Computed properties of V6Ge2P (P-62m)

The starting structure is a guess, made by putting other elements into another crystal's structure, and relaxing or resizing it with learned potentials.

r2SCAN: meta-GGA DFT (our DFT code), gave the structure
HSE06: hybrid DFT (our DFT code), at the r2SCAN geometry
PBEsol: plane-wave DFT (our DFT code), relaxed for itself
PET-OMat-S: machine-learned potential, relaxed for itself

Computing times, on virtual CPUs of a shared AMD EPYC server
Method | k-points | One run
r2SCAN (our DFT code) | 6×6×11 | 68 s on 1 CPU
r2SCAN (GPAW) | 6×6×11 | not given
PBEsol (our DFT code) | 6×6×11 | 35 s on 1 CPU
r2SCAN-L (VASP) | 6×6×11 | not given
TPSS (VASP) | 6×6×11 | not given
HSE06 (our DFT code) | 6×6×10 | 2.4 min on 6 CPUs
PET-OMat-S | n/a | under 1 s on 1 CPU
PBEsol+DMFT (w2dynamics) | 14×8×8 | not given
One run is the wall time to compute the 9-atom cell from scratch, at fixed geometry with those k-points, plus any analysis of its bands, orbitals and charges, which differs between methods. DMFT's k-points and times are for primitive cells, which can have fewer atoms, and one run covers its bands and all the iterations of its loop.

The formation energy's elemental references include orthorhombic P. HSE06 tends to make a metal's bands too wide and its moments too large, so a GGA is often nearer to measurement. The density of states is a broadened average over interpolated bands, and can be 20% or more from the value at the Fermi level itself.

Property | r2SCAN | HSE06 | PBEsol | PET-OMat-S
Formation energy (eV/atom) | −0.533 | n/a | −0.552 | −0.503
Volume per atom (Å³) | 13.35 | n/a | 13.11 | 13.56
Bulk modulus (GPa) | n/a | n/a | 197 | 173
Density of states at E_F (states/eV per atom) | 1.00 | 0.73 | 1.03 | n/a
Shear modulus (GPa) | n/a | n/a | 87 | 81
Debye temperature from elasticity (K) | n/a | n/a | 507 | 491
Highest phonon at Γ (cm⁻¹) | n/a | n/a | 506 | 494

It has no band gap in r2SCAN, and the states at the Fermi level are mainly V d. It has none in HSE06 either. Dynamical mean-field theory (PBEsol+DMFT in w2dynamics; U = 4.9 eV and J = 0.64 eV on V d; a static U of 2 eV on P p) describes the paramagnet at 600 K. Such results depend on U and J, and some true Mott insulators stay metals. The paramagnet is a Fermi liquid. It has a mass enhancement of 1.3 and no large unscreened d moment.

At 0 K, PBEsol finds an imaginary vibration in a supercell of 144 atoms, which may only come from too few k-points.

The crystal is hexagonal (P-62m). Its primitive cell in POSCAR format:
V6Ge2P
1.0
6.6606 0 0
-3.3303 5.7682 0
0 0 3.1273
P V Ge
1 6 2
Direct
0 0 0.5
0.2535 0 0
0.7465 0.7465 0
0 0.2535 0
0.622 0 0.5
0.378 0.378 0.5
0 0.622 0.5
0.3333 0.6667 0
0.6667 0.3333 0